Relaxed structures: P-3m1 PtSe2(0001) on R-3m Sb2Te3(0001)

4 cells of PtSe2(0001) on 3 of Sb2Te3(0001), with [2-1-10] along [10-10]; the film is strained by −0.6% and −0.6% in the plane and +1.0% along its normal. The learned potential PET-MAD placed the film on the substrate, for up to three pairs of terminations. DFT then relaxed up to 6 Å on each side of the interface, with the rest of the substrate held and the rest of the film rigid, and the same atoms of each slab alone.

The strained slab of P-3m1 PtSe2(0001) alone (12 Pt and 24 Se atoms), relaxed in r2SCAN+rVV10:
36
Lattice="0 7.4168 0 -6.4231 -3.7084 0 0 0 26.88" pbc="T T F"
Se -4.438 -2.371 6.788
Se -1.225 -0.517 6.788
Se -4.437 1.337 6.789
Se -1.226 3.191 6.789
Pt -5.508 -0.517 8.11
Pt -2.296 1.337 8.109
Pt -5.507 3.192 8.109
Pt -2.295 5.046 8.11
Se -3.367 -0.518 9.408
Se -0.155 1.336 9.409
Se -3.366 3.19 9.409
Se -0.155 5.044 9.41
Se -4.439 -2.366 12.127
Se -1.227 -0.512 12.127
Se -4.439 1.342 12.127
Se -1.227 3.197 12.127
Pt -5.509 -0.512 13.442
Pt -2.298 1.342 13.442
Pt -5.509 3.197 13.442
Pt -2.298 5.051 13.442
Se -3.368 -0.512 14.758
Se -0.157 1.342 14.758
Se -3.368 3.197 14.758
Se -0.157 5.051 14.758
Se -4.435 -2.37 17.476
Se -1.223 -0.516 17.476
Se -4.435 1.338 17.476
Se -1.223 3.192 17.476
Pt -5.504 -0.515 18.775
Pt -2.292 1.339 18.775
Pt -5.504 3.193 18.775
Pt -2.292 5.047 18.775
Se -3.363 -0.516 20.092
Se -0.151 1.339 20.092
Se -3.363 3.193 20.092
Se -0.151 5.047 20.092
